Relaxed crystal structures

SrAl2Ge2O8 (P-3), relaxed in HSE06:
{"group": "P-3", "cell": {"a": 5.317, "c": 7.792}, "sites": [["Sr", "1a", 0, 0, 0], ["Al", "2d", "1/3", "2/3", 0.2825], ["Ge", "2d", "1/3", "2/3", 0.7185], ["O", "2d", "1/3", "2/3", 0.5007], ["O", "6g", -0.0009, 0.3924, 0.1979]]}

SrMg2(PO4)2 (P-3), relaxed in HSE06:
{"group": "P-3", "cell": {"a": 5.238, "c": 7.868}, "sites": [["Sr", "1a", 0, 0, 0], ["Mg", "2d", "1/3", "2/3", 0.3045], ["P", "2d", "1/3", "2/3", 0.7357], ["O", "2d", "1/3", "2/3", 0.5442], ["O", "6g", 0.0382, 0.4125, 0.8037]]}

BaSr2(PO4)2 (R3m), relaxed in HSE06:
{"group": "R3m", "cell": {"a": 5.491, "c": 20.402}, "sites": [["Sr", "3a", 0, 0, 0.004], ["Ba", "3a", 0, 0, 0.2108], ["Sr", "3a", 0, 0, 0.7934], ["P", "3a", 0, 0, 0.4096], ["P", "3a", 0, 0, 0.6002], ["O", "3a", 0, 0, 0.3351], ["O", "3a", 0, 0, 0.6753], ["O", "9b", 0.8468, 0.1532, 0.4352], ["O", "9b", 0.1532, 0.8468, 0.5747]]}

BaSr2(AsO4)2 (R-3m), relaxed in HSE06:
{"group": "R-3m", "cell": {"a": 5.664, "c": 20.381}, "sites": [["Ba", "3a", 0, 0, 0], ["Sr", "6c", 0, 0, 0.2047], ["As", "6c", 0, 0, 0.4088], ["O", "6c", 0, 0, 0.3262], ["O", "18h", 0.1618, 0.8382, 0.563]]}

SrMg2(PO4)2 (P21/c), relaxed in HSE06:
{"group": "P2_1/c", "cell": {"a": 8.335, "b": 9.491, "c": 9.185, "beta": 92.02}, "sites": [["Sr", "4e", 0.2439, 0.0838, 0.1004], ["Mg", "4e", 0.0836, 0.6776, 0.0513], ["Mg", "4e", 0.4208, 0.0608, 0.7054], ["P", "4e", 0.0505, 0.089, 0.7471], ["P", "4e", 0.4698, 0.7048, 0.0809], ["O", "4e", 0.0214, 0.0462, 0.3188], ["O", "4e", 0.9454, 0.1311, 0.8749], ["O", "4e", 0.0505, 0.2025, 0.6278], ["O", "4e", 0.2214, 0.0673, 0.8113], ["O", "4e", 0.3085, 0.631, 0.0466], ["O", "4e", 0.5759, 0.7026, 0.948], ["O", "4e", 0.4468, 0.8581, 0.1295], ["O", "4e", 0.5505, 0.6133, 0.2017]]}
